Relaxed crystal structures

LiBa2RuO6 (Fm-3m), relaxed in r2SCAN:
{"group": "Fm-3m", "cell": {"a": 8.061}, "sites": [["Ba", "8c", 0.25, 0.25, 0.25], ["Li", "4b", 0.5, 0.5, 0.5], ["Ru", "4a", 0, 0, 0], ["O", "24e", 0.234, 0, 0]]}

Ca2GdRuO6 (P21/c), relaxed in r2SCAN:
{"group": "P2_1/c", "cell": {"a": 5.56, "b": 5.801, "c": 9.715, "beta": 124.37}, "sites": [["Ca", "4e", 0.2656, 0.0576, 0.7481], ["Gd", "2a", 0, 0, 0], ["Ru", "2d", 0.5, 0, 0.5], ["O", "4e", 0.1576, 0.0479, 0.271], ["O", "4e", 0.271, 0.6824, 0.055], ["O", "4e", 0.3903, 0.2191, 0.0654]]}

Cs2TlRuF6 (Fm-3m), relaxed in r2SCAN:
{"group": "Fm-3m", "cell": {"a": 9.281}, "sites": [["Cs", "8c", 0.25, 0.25, 0.25], ["Tl", "4a", 0, 0, 0], ["Ru", "4b", 0.5, 0.5, 0.5], ["F", "24e", 0.2837, 0, 0]]}
